Relaxed structures from a DFT study of Sn on Ru's site at the basal ⟨a⟩ edge dislocation in Ru (P63/mmc)

They can include metastable forms and reference structures, such as a clean host or a free molecule. Learned potentials proposed many of the starting structures, and made any amorphous part.

The defect in the dipole's cell (Ru743Sn), relaxed in PBEsol with the first 500 atoms held:
744
Lattice="41.8698 0 0 0.0729 25.5336 2.3305 0 0 9.3219" pbc="T T T"
Ru 9.901 5.577 0.554
Ru 4.471 1.298 0.74
Ru 15.733 1.311 0.733
Ru 7.262 1.406 0.698
Ru 10.095 1.443 0.69
Ru 12.938 1.419 0.696
Ru 4.173 5.471 0.749
Ru 16.022 5.474 0.738
Ru 7.103 5.578 0.681
Ru 13.245 5.621 0.669
Ru 24.102 0.865 0.804
Ru 21.319 1.009 0.784
Ru 1.676 1.15 0.764
Ru 18.534 1.159 0.763
Ru 29.698 4.915 0.788
Ru 26.981 4.971 0.786
Ru 24.264 5.072 0.781
Ru 37.849 5.077 0.781
Ru 21.541 5.201 0.775
Ru 40.57 5.202 0.775
Ru 1.43 5.335 0.768
Ru 18.815 5.339 0.767
Ru 8.628 3.496 1.405
Ru 11.547 3.532 1.365
Ru 0.19 3.17 1.537
Ru 20.036 3.173 1.536
Ru 2.963 3.311 1.514
Ru 17.249 3.324 1.504
Ru 5.788 3.47 1.456
Ru 14.428 3.473 1.461
Ru 31.063 7.032 1.546
Ru 25.691 7.139 1.548
Ru 28.376 7.061 1.546
Ru 33.751 7.065 1.547
Ru 36.436 7.144 1.549
Ru 25.809 11.398 1.529
Ru 23.187 11.537 1.545
Ru 23.345 15.846 1.531
Ru 25.554 2.906 1.566
Ru 22.799 3.031 1.552
Ru 23.013 7.254 1.551
Ru 39.115 7.257 1.551
Ru 20.35 7.39 1.56
Ru 41.782 7.389 1.557
Ru 2.553 7.53 1.575
Ru 17.712 7.539 1.58
Ru 5.15 7.698 1.622
Ru 15.136 7.723 1.636
Ru 20.576 11.691 1.563
Ru 41.578 11.687 1.561
Ru 2.316 11.837 1.58
Ru 17.971 11.848 1.583
Ru 4.92 11.984 1.602
Ru 15.368 11.998 1.605
Ru 7.533 12.089 1.621
Ru 10.146 12.115 1.636
Ru 12.755 12.094 1.623
Ru 20.738 16.004 1.55
Ru 2.19 16.139 1.56
Ru 18.112 16.15 1.561
Ru 4.835 16.262 1.568
Ru 7.493 16.35 1.574
Ru 15.468 16.273 1.569
Ru 10.153 16.38 1.577
Ru 12.812 16.356 1.575
Ru 7.663 7.888 1.708
Ru 12.62 7.874 1.74
Ru 10.159 7.818 1.769
Ru 11.422 5.6 2.842
Ru 8.68 5.588 2.918
Ru 8.665 1.425 3.028
Ru 11.523 1.447 3.008
Ru 14.332 1.374 3.049
Ru 5.598 5.536 3.048
Ru 22.711 0.936 3.125
Ru 19.927 1.083 3.104
Ru 3.072 1.224 3.084
Ru 17.135 1.235 3.081
Ru 5.876 1.366 3.051
Ru 28.34 4.937 3.118
Ru 31.057 4.91 3.119
Ru 25.622 5.018 3.114
Ru 36.492 5.023 3.114
Ru 22.904 5.135 3.109
Ru 39.209 5.138 3.109
Ru 0.062 5.268 3.103
Ru 20.179 5.269 3.102
Ru 2.804 5.402 3.094
Ru 17.424 5.408 3.087
Ru 14.637 5.551 3.055
Ru 28.409 9.181 3.082
Ru 31.069 9.156 3.08
Ru 33.728 9.185 3.083
Ru 25.753 9.265 3.088
Ru 36.386 9.271 3.089
Ru 23.11 9.389 3.096
Ru 39.031 9.393 3.096
Ru 20.483 9.535 3.108
Ru 41.662 9.532 3.106
Ru 2.405 9.682 3.123
Ru 17.877 9.694 3.126
Ru 23.251 13.691 3.074
Ru 20.646 13.848 3.094
Ru 2.259 13.991 3.11
Ru 18.035 14.002 3.112
Ru 4.883 14.128 3.126
Ru 15.413 14.139 3.127
Ru 7.516 14.218 3.138
Ru 12.781 14.225 3.141
Ru 10.149 14.255 3.145
Ru 23.505 17.998 3.076
Ru 20.871 18.149 3.099
Ru 18.208 18.285 3.106
Ru 4.784 18.389 3.108
Ru 15.529 18.399 3.109
Ru 7.47 18.469 3.11
Ru 10.157 18.503 3.111
Ru 12.845 18.476 3.11
Ru 21.185 22.365 3.122
Ru 18.419 22.509 3.104
Ru 4.67 22.621 3.091
Ru 15.664 22.633 3.09
Ru 7.418 22.709 3.08
Ru 10.166 22.745 3.076
Ru 12.916 22.717 3.08
Ru 4.992 9.849 3.151
Ru 15.295 9.866 3.158
Ru 7.577 9.971 3.202
Ru 10.145 9.992 3.228
Ru 12.716 9.982 3.209
Ru 10.095 3.496 3.707
Ru 12.965 3.523 3.729
Ru 4.374 3.387 3.818
Ru 15.847 3.402 3.819
Ru 7.219 3.535 3.766
Ru 6.004 24.78 3.836
Ru 14.339 24.794 3.835
Ru 8.776 24.852 3.818
Ru 11.563 24.857 3.816
Ru 26.929 2.857 3.902
Ru 24.178 2.965 3.89
Ru 21.42 3.101 3.875
Ru 40.679 3.101 3.876
Ru 1.574 3.241 3.858
Ru 18.645 3.248 3.851
Ru 29.719 7.038 3.877
Ru 32.407 7.041 3.877
Ru 27.032 7.095 3.877
Ru 35.094 7.098 3.878
Ru 24.351 7.192 3.88
Ru 37.776 7.198 3.88
Ru 21.679 7.32 3.885
Ru 40.451 7.322 3.884
Ru 1.236 7.458 3.894
Ru 19.028 7.463 3.896
Ru 3.858 7.61 3.922
Ru 16.419 7.627 3.931
Ru 27.124 11.348 3.852
Ru 24.496 11.463 3.868
Ru 21.881 11.614 3.884
Ru 1.012 11.762 3.901
Ru 19.273 11.769 3.903
Ru 3.618 11.914 3.922
Ru 16.671 11.926 3.925
Ru 6.225 12.043 3.942
Ru 14.065 12.057 3.946
Ru 22.046 15.927 3.871
Ru 19.427 16.079 3.886
Ru 3.511 16.205 3.895
Ru 16.792 16.215 3.895
Ru 6.163 16.311 3.901
Ru 14.141 16.321 3.902
Ru 8.823 16.374 3.906
Ru 11.482 16.376 3.906
Ru 22.414 20.2 3.89
Ru 19.677 20.339 3.882
Ru 3.369 20.455 3.876
Ru 16.955 20.466 3.876
Ru 6.086 20.557 3.871
Ru 8.803 20.618 3.868
Ru 11.521 20.618 3.868
Ru 14.239 20.567 3.871
Ru 22.684 24.381 3.895
Ru 19.899 24.53 3.872
Ru 3.228 24.663 3.855
Ru 17.116 24.674 3.852
Ru 6.408 7.809 3.983
Ru 13.884 7.835 4.021
Ru 8.841 12.116 3.961
Ru 11.449 12.112 3.962
Ru 8.9 7.882 4.086
Ru 11.399 7.853 4.086
Ru 10.269 5.571 5.209
Ru 13.051 5.58 5.301
Ru 21.319 1.009 5.445
Ru 1.677 1.151 5.426
Ru 18.533 1.158 5.423
Ru 4.471 1.296 5.399
Ru 15.732 1.314 5.398
Ru 7.263 1.408 5.362
Ru 10.099 1.441 5.35
Ru 12.938 1.415 5.354
Ru 29.699 4.918 5.45
Ru 26.981 4.971 5.446
Ru 24.264 5.072 5.442
Ru 37.85 5.078 5.442
Ru 21.542 5.2 5.436
Ru 40.57 5.203 5.437
Ru 1.424 5.335 5.429
Ru 18.805 5.34 5.428
Ru 4.2 5.466 5.408
Ru 16.055 5.485 5.403
Ru 6.974 5.611 5.356
Ru 27.08 9.217 5.416
Ru 29.738 9.161 5.411
Ru 32.398 9.161 5.412
Ru 35.058 9.222 5.416
Ru 24.429 9.324 5.422
Ru 37.711 9.328 5.423
Ru 21.794 9.461 5.431
Ru 40.349 9.462 5.431
Ru 1.101 9.605 5.444
Ru 19.177 9.613 5.447
Ru 24.552 13.614 5.393
Ru 21.949 13.77 5.415
Ru 0.951 13.918 5.433
Ru 19.341 13.926 5.434
Ru 3.57 14.062 5.449
Ru 22.193 18.076 5.422
Ru 19.542 18.219 5.433
Ru 3.444 18.335 5.437
Ru 16.87 18.346 5.438
Ru 6.126 18.435 5.439
Ru 14.188 18.442 5.44
Ru 8.813 18.493 5.441
Ru 11.502 18.498 5.441
Ru 19.799 22.439 5.442
Ru 3.295 22.563 5.428
Ru 17.041 22.574 5.428
Ru 6.044 22.671 5.416
Ru 8.793 22.734 5.408
Ru 11.54 22.739 5.406
Ru 14.29 22.681 5.415
Ru 24.102 0.865 5.465
Ru 3.703 9.761 5.466
Ru 16.585 9.782 5.469
Ru 6.28 9.925 5.505
Ru 14.003 9.938 5.516
Ru 16.725 14.076 5.45
Ru 6.198 14.183 5.463
Ru 8.833 14.246 5.474
Ru 14.098 14.19 5.466
Ru 11.465 14.251 5.474
Ru 22.573 22.291 5.466
Ru 8.864 9.995 5.552
Ru 11.425 9.997 5.553
Ru 8.654 3.524 6.037
Ru 5.778 3.46 6.131
Ru 11.563 3.492 6.06
Ru 14.411 3.491 6.104
Ru 10.173 24.868 6.145
Ru 25.555 2.905 6.227
Ru 22.8 3.03 6.213
Ru 0.189 3.17 6.199
Ru 20.034 3.174 6.195
Ru 2.968 3.313 6.171
Ru 17.253 3.323 6.17
Ru 31.063 7.032 6.207
Ru 25.691 7.139 6.209
Ru 28.375 7.061 6.207
Ru 33.75 7.065 6.208
Ru 36.436 7.144 6.209
Ru 23.013 7.254 6.212
Ru 39.115 7.258 6.212
Ru 20.35 7.39 6.219
Ru 41.782 7.389 6.219
Ru 2.556 7.528 6.234
Ru 17.717 7.541 6.242
Ru 25.809 11.4 6.19
Ru 23.187 11.538 6.206
Ru 20.576 11.691 6.224
Ru 41.578 11.687 6.222
Ru 2.316 11.837 6.241
Ru 17.971 11.849 6.244
Ru 23.345 15.846 6.192
Ru 20.739 16.005 6.21
Ru 2.19 16.139 6.221
Ru 18.112 16.15 6.222
Ru 4.835 16.262 6.229
Ru 7.493 16.349 6.235
Ru 15.468 16.273 6.23
Ru 10.152 16.38 6.238
Ru 12.812 16.356 6.235
Ru 21.04 20.27 6.215
Ru 18.316 20.404 6.209
Ru 4.727 20.509 6.204
Ru 15.597 20.52 6.204
Ru 7.445 20.594 6.2
Ru 10.162 20.626 6.198
Ru 12.879 20.6 6.2
Ru 24.083 24.305 6.236
Ru 21.291 24.456 6.213
Ru 1.84 24.595 6.194
Ru 18.507 24.604 6.193
Ru 4.617 24.726 6.174
Ru 15.727 24.736 6.174
Ru 7.388 24.823 6.159
Ru 12.949 24.831 6.153
Ru 5.148 7.696 6.282
Ru 15.139 7.734 6.302
Ru 4.92 11.984 6.263
Ru 15.369 11.998 6.266
Ru 7.533 12.088 6.28
Ru 10.145 12.115 6.297
Ru 12.755 12.094 6.286
Ru 10.139 7.82 6.431
Ru 7.669 7.877 6.381
Ru 12.633 7.89 6.387
Ru 8.727 5.606 7.514
Ru 11.46 5.591 7.553
Ru 3.073 1.223 7.745
Ru 17.135 1.237 7.741
Ru 5.872 1.363 7.715
Ru 8.673 1.441 7.674
Ru 11.529 1.432 7.689
Ru 14.325 1.382 7.705
Ru 5.578 5.539 7.727
Ru 14.614 5.551 7.693
Ru 28.409 9.181 7.743
Ru 31.068 9.156 7.74
Ru 33.728 9.184 7.744
Ru 25.753 9.266 7.749
Ru 23.251 13.691 7.735
Ru 23.509 18.001 7.739
Ru 7.418 22.709 7.742
Ru 10.167 22.744 7.737
Ru 12.915 22.716 7.74
Ru 22.712 0.935 7.785
Ru 19.926 1.083 7.765
Ru 28.34 4.937 7.779
Ru 31.057 4.91 7.78
Ru 25.622 5.018 7.775
Ru 36.492 5.023 7.775
Ru 22.904 5.135 7.77
Ru 39.209 5.138 7.77
Ru 0.06 5.268 7.764
Ru 20.178 5.269 7.763
Ru 2.807 5.401 7.752
Ru 17.427 5.41 7.752
Ru 36.386 9.271 7.75
Ru 23.109 9.389 7.757
Ru 39.031 9.393 7.757
Ru 20.483 9.535 7.768
Ru 41.662 9.532 7.768
Ru 2.405 9.682 7.783
Ru 17.878 9.694 7.788
Ru 4.992 9.846 7.812
Ru 15.296 9.871 7.82
Ru 20.646 13.849 7.755
Ru 2.259 13.991 7.771
Ru 18.035 14.002 7.772
Ru 4.883 14.127 7.786
Ru 15.413 14.14 7.789
Ru 7.516 14.219 7.8
Ru 12.781 14.225 7.801
Ru 10.149 14.255 7.806
Ru 20.871 18.149 7.758
Ru 18.207 18.285 7.767
Ru 4.785 18.389 7.769
Ru 15.53 18.399 7.77
Ru 7.469 18.47 7.771
Ru 10.158 18.503 7.772
Ru 12.845 18.476 7.771
Ru 21.182 22.366 7.782
Ru 18.419 22.508 7.765
Ru 4.671 22.622 7.751
Ru 15.664 22.633 7.752
Ru 7.572 9.978 7.861
Ru 10.147 9.992 7.889
Ru 12.711 9.979 7.872
Ru 7.233 3.523 8.403
Ru 10.09 3.501 8.373
Ru 12.978 3.547 8.415
Ru 21.419 3.101 8.536
Ru 40.678 3.101 8.538
Ru 1.576 3.241 8.517
Ru 18.647 3.249 8.515
Ru 4.365 3.387 8.488
Ru 15.836 3.402 8.469
Ru 29.719 7.039 8.538
Ru 32.407 7.04 8.538
Ru 27.032 7.094 8.539
Ru 35.094 7.1 8.539
Ru 24.351 7.193 8.541
Ru 37.776 7.197 8.541
Ru 21.679 7.32 8.545
Ru 40.451 7.322 8.545
Ru 27.124 11.346 8.514
Ru 24.496 11.464 8.529
Ru 21.881 11.613 8.545
Ru 22.045 15.927 8.533
Ru 19.428 16.078 8.547
Ru 19.678 20.338 8.543
Ru 3.37 20.455 8.537
Ru 16.956 20.466 8.537
Ru 6.086 20.557 8.532
Ru 8.803 20.615 8.529
Ru 11.521 20.622 8.529
Ru 14.238 20.566 8.532
Ru 19.899 24.531 8.533
Ru 3.229 24.663 8.515
Ru 17.116 24.675 8.513
Ru 6.003 24.781 8.498
Ru 8.778 24.85 8.479
Ru 14.338 24.793 8.495
Ru 11.565 24.858 8.479
Ru 26.929 2.857 8.563
Ru 24.178 2.964 8.551
Ru 1.237 7.458 8.554
Ru 19.03 7.463 8.559
Ru 3.858 7.607 8.583
Ru 16.42 7.631 8.595
Ru 1.012 11.762 8.562
Ru 19.273 11.769 8.564
Ru 3.618 11.912 8.583
Ru 16.671 11.928 8.587
Ru 6.224 12.047 8.604
Ru 8.841 12.112 8.62
Ru 11.449 12.118 8.625
Ru 14.064 12.053 8.607
Ru 3.511 16.204 8.556
Ru 16.792 16.216 8.557
Ru 6.163 16.312 8.562
Ru 14.141 16.32 8.564
Ru 8.823 16.373 8.567
Ru 11.483 16.377 8.567
Ru 22.405 20.2 8.551
Ru 22.684 24.38 8.554
Ru 6.411 7.811 8.66
Ru 13.888 7.837 8.66
Ru 8.905 7.877 8.739
Ru 11.405 7.865 8.753
Ru 27.08 9.218 10.076
Ru 29.738 9.159 10.072
Ru 32.398 9.162 10.073
Ru 35.058 9.221 10.077
Ru 24.429 9.323 10.083
Ru 37.71 9.328 10.084
Ru 21.794 9.461 10.093
Ru 40.349 9.461 10.092
Ru 1.102 9.605 10.105
Ru 19.177 9.613 10.107
Ru 3.701 9.763 10.126
Ru 16.581 9.779 10.133
Ru 24.551 13.611 10.053
Ru 21.949 13.771 10.076
Ru 0.951 13.918 10.094
Ru 19.341 13.926 10.095
Ru 3.57 14.063 10.11
Ru 16.725 14.075 10.112
Ru 6.198 14.181 10.124
Ru 8.833 14.248 10.134
Ru 11.465 14.249 10.136
Ru 14.098 14.192 10.126
Ru 22.192 18.076 10.081
Ru 19.542 18.219 10.095
Ru 3.444 18.335 10.098
Ru 16.87 18.346 10.099
Ru 6.126 18.434 10.101
Ru 14.188 18.444 10.101
Ru 8.813 18.495 10.102
Ru 11.502 18.497 10.102
Ru 22.571 22.291 10.124
Ru 19.8 22.439 10.104
Ru 3.295 22.563 10.089
Ru 17.041 22.575 10.089
Ru 6.044 22.671 10.077
Ru 8.793 22.735 10.068
Ru 11.541 22.739 10.069
Ru 14.289 22.68 10.076
Ru 6.283 9.923 10.167
Ru 14.004 9.938 10.177
Ru 8.863 10.001 10.21
Ru 11.424 9.991 10.218
Ru 4.617 24.724 10.837
Ru 15.725 24.739 10.833
Ru 7.392 24.823 10.816
Ru 12.953 24.833 10.817
Ru 10.167 24.869 10.807
Ru 21.041 20.27 10.877
Ru 18.316 20.404 10.87
Ru 4.728 20.509 10.865
Ru 15.597 20.52 10.865
Ru 7.445 20.593 10.861
Ru 10.162 20.626 10.859
Ru 12.88 20.6 10.861
Ru 24.082 24.303 10.898
Ru 21.292 24.456 10.874
Ru 1.84 24.595 10.855
Ru 18.506 24.604 10.854
Ru 29.636 0.695 0.839
Ru 32.429 0.683 0.842
Ru 35.207 0.743 0.823
Ru 26.869 0.756 0.822
Ru 37.987 0.868 0.804
Ru 40.765 1.007 0.785
Ru 32.417 4.922 0.789
Ru 35.133 4.978 0.786
Ru 31.091 15.545 1.429
Ru 33.662 15.558 1.433
Ru 28.441 11.314 1.517
Ru 31.074 11.281 1.511
Ru 33.706 11.313 1.514
Ru 36.34 11.395 1.528
Ru 38.966 11.533 1.544
Ru 28.522 15.561 1.454
Ru 25.933 15.675 1.504
Ru 36.25 15.656 1.492
Ru 38.832 15.838 1.53
Ru 41.437 15.996 1.549
Ru 28.298 2.827 1.577
Ru 31.048 2.798 1.58
Ru 33.797 2.815 1.578
Ru 36.544 2.909 1.567
Ru 39.298 3.031 1.554
Ru 28.613 17.648 2.939
Ru 33.61 17.63 2.887
Ru 31.127 17.741 2.885
Ru 28.469 13.442 3.034
Ru 31.084 13.421 3.019
Ru 33.693 13.44 3.031
Ru 36.309 13.536 3.05
Ru 26.1 17.822 3.029
Ru 36.126 17.783 3.018
Ru 25.485 0.808 3.143
Ru 36.593 0.795 3.147
Ru 39.373 0.932 3.126
Ru 0.285 1.078 3.106
Ru 33.774 4.944 3.116
Ru 25.856 13.543 3.053
Ru 38.915 13.68 3.071
Ru 41.519 13.84 3.092
Ru 38.694 17.984 3.073
Ru 41.322 18.142 3.097
Ru 2.109 18.275 3.105
Ru 23.956 22.218 3.146
Ru 38.238 22.218 3.148
Ru 41.031 22.36 3.122
Ru 1.916 22.499 3.105
Ru 28.259 0.713 3.164
Ru 31.033 0.675 3.175
Ru 33.822 0.705 3.162
Ru 26.764 22.064 3.203
Ru 35.467 22.104 3.181
Ru 29.605 22.051 3.257
Ru 32.439 22.079 3.271
Ru 29.758 11.284 3.843
Ru 32.39 11.287 3.841
Ru 29.807 15.533 3.766
Ru 32.368 15.543 3.756
Ru 27.227 15.606 3.809
Ru 34.958 15.595 3.795
Ru 37.541 15.741 3.842
Ru 29.675 2.802 3.91
Ru 32.424 2.802 3.91
Ru 35.17 2.861 3.903
Ru 37.919 2.965 3.891
Ru 35.024 11.35 3.851
Ru 37.654 11.459 3.867
Ru 40.274 11.609 3.883
Ru 24.643 15.762 3.85
Ru 40.133 15.917 3.871
Ru 0.879 16.069 3.886
Ru 37.088 20.034 3.918
Ru 25.146 20.055 3.912
Ru 39.785 20.195 3.884
Ru 0.653 20.33 3.882
Ru 25.47 24.234 3.921
Ru 36.749 24.241 3.928
Ru 39.536 24.377 3.893
Ru 0.448 24.523 3.874
Sn 34.01 19.947 4.04
Ru 28.066 19.964 3.991
Ru 28.252 24.135 3.96
Ru 31.063 24.122 3.975
Ru 33.931 24.106 3.962
Ru 30.77 19.934 4.133
Ru 29.853 17.655 5.236
Ru 32.355 17.652 5.239
Ru 27.358 17.714 5.317
Ru 34.88 17.656 5.33
Ru 40.763 1.006 5.445
Ru 32.417 4.918 5.449
Ru 35.133 4.975 5.447
Ru 29.777 13.421 5.356
Ru 32.386 13.418 5.35
Ru 27.159 13.482 5.373
Ru 35.003 13.478 5.37
Ru 37.613 13.606 5.389
Ru 40.216 13.763 5.413
Ru 24.81 17.916 5.391
Ru 37.4 17.899 5.385
Ru 40.002 18.067 5.422
Ru 0.776 18.21 5.432
Ru 0.537 22.431 5.443
Ru 29.642 0.691 5.499
Ru 32.431 0.684 5.503
Ru 35.207 0.744 5.486
Ru 26.87 0.753 5.482
Ru 37.983 0.862 5.465
Ru 25.356 22.141 5.495
Ru 36.829 22.129 5.502
Ru 39.638 22.287 5.464
Ru 28.202 22.021 5.577
Ru 31.072 22.035 5.601
Ru 33.942 22.058 5.608
Ru 31.092 15.548 6.085
Ru 33.657 15.545 6.107
Ru 28.514 15.55 6.12
Ru 28.299 2.827 6.236
Ru 31.049 2.795 6.241
Ru 33.797 2.825 6.239
Ru 36.545 2.907 6.227
Ru 39.298 3.031 6.214
Ru 28.441 11.313 6.177
Ru 31.074 11.281 6.171
Ru 33.707 11.311 6.177
Ru 36.341 11.396 6.189
Ru 38.965 11.534 6.205
Ru 25.933 15.679 6.164
Ru 36.251 15.659 6.155
Ru 38.834 15.837 6.192
Ru 41.438 15.996 6.21
Ru 23.783 20.129 6.23
Ru 38.41 20.123 6.229
Ru 41.161 20.263 6.215
Ru 2.01 20.395 6.21
Ru 38.132 24.294 6.237
Ru 40.927 24.45 6.214
Ru 26.558 19.991 6.262
Ru 35.679 19.952 6.313
Ru 29.672 24.094 6.305
Ru 32.51 24.122 6.297
Ru 26.866 24.173 6.268
Ru 35.337 24.165 6.28
Ru 29.636 19.935 6.471
Ru 32.309 19.913 6.505
Ru 31.098 17.718 7.54
Ru 28.619 17.655 7.598
Ru 33.602 17.655 7.582
Ru 28.468 13.442 7.697
Ru 31.081 13.419 7.68
Ru 33.69 13.442 7.692
Ru 25.855 13.543 7.714
Ru 36.31 13.532 7.71
Ru 38.915 13.682 7.732
Ru 26.098 17.825 7.69
Ru 36.116 17.777 7.679
Ru 38.689 17.989 7.735
Ru 28.254 0.717 7.82
Ru 31.036 0.679 7.832
Ru 33.819 0.71 7.826
Ru 25.485 0.806 7.805
Ru 36.595 0.803 7.801
Ru 39.375 0.935 7.785
Ru 0.284 1.078 7.767
Ru 33.775 4.941 7.779
Ru 41.519 13.841 7.753
Ru 41.32 18.142 7.758
Ru 2.109 18.275 7.766
Ru 23.958 22.216 7.811
Ru 38.244 22.212 7.808
Ru 41.023 22.359 7.783
Ru 1.917 22.499 7.766
Ru 29.619 22.024 7.942
Ru 35.379 22.024 7.877
Ru 26.765 22.073 7.853
Ru 32.521 22.055 7.923
Ru 29.806 15.536 8.427
Ru 32.37 15.544 8.421
Ru 29.758 11.289 8.503
Ru 32.39 11.285 8.504
Ru 35.023 11.349 8.512
Ru 37.654 11.462 8.527
Ru 40.274 11.609 8.544
Ru 27.222 15.601 8.471
Ru 34.953 15.59 8.456
Ru 37.541 15.746 8.506
Ru 24.645 15.765 8.51
Ru 40.132 15.918 8.531
Ru 0.879 16.07 8.547
Ru 39.79 20.192 8.55
Ru 0.65 20.331 8.542
Ru 0.447 24.523 8.534
Ru 29.673 2.805 8.57
Ru 32.423 2.803 8.573
Ru 35.172 2.861 8.565
Ru 37.921 2.968 8.551
Ru 27.946 19.924 8.643
Ru 25.176 20.062 8.576
Ru 37.03 20.051 8.577
Ru 28.256 24.133 8.618
Ru 31.084 24.105 8.63
Ru 33.934 24.119 8.633
Ru 25.472 24.235 8.584
Ru 36.729 24.216 8.582
Ru 39.535 24.375 8.556
Ru 33.908 19.954 8.736
Ru 31.179 19.983 8.785
Ru 29.852 17.65 9.897
Ru 32.367 17.697 9.899
Ru 34.856 17.686 9.937
Ru 29.778 13.417 10.017
Ru 32.387 13.425 10.013
Ru 27.16 13.486 10.035
Ru 35.003 13.479 10.032
Ru 27.357 17.714 9.988
Ru 37.395 17.9 10.043
Ru 37.613 13.605 10.051
Ru 40.216 13.763 10.074
Ru 24.81 17.913 10.053
Ru 39.998 18.069 10.082
Ru 0.775 18.21 10.093
Ru 39.633 22.286 10.127
Ru 0.538 22.431 10.103
Ru 28.195 22.009 10.217
Ru 25.363 22.141 10.164
Ru 36.838 22.134 10.162
Ru 33.947 22.019 10.275
Ru 31.053 22.064 10.272
Ru 35.654 19.947 10.876
Ru 26.579 19.995 10.941
Ru 23.781 20.127 10.888
Ru 38.406 20.121 10.891
Ru 41.162 20.263 10.876
Ru 2.009 20.395 10.87
Ru 26.871 24.171 10.931
Ru 35.335 24.174 10.923
Ru 38.136 24.305 10.897
Ru 40.927 24.45 10.875
Ru 29.652 24.127 10.955
Ru 32.514 24.113 10.957
Ru 32.301 19.945 11.096
Ru 29.6 19.954 11.066
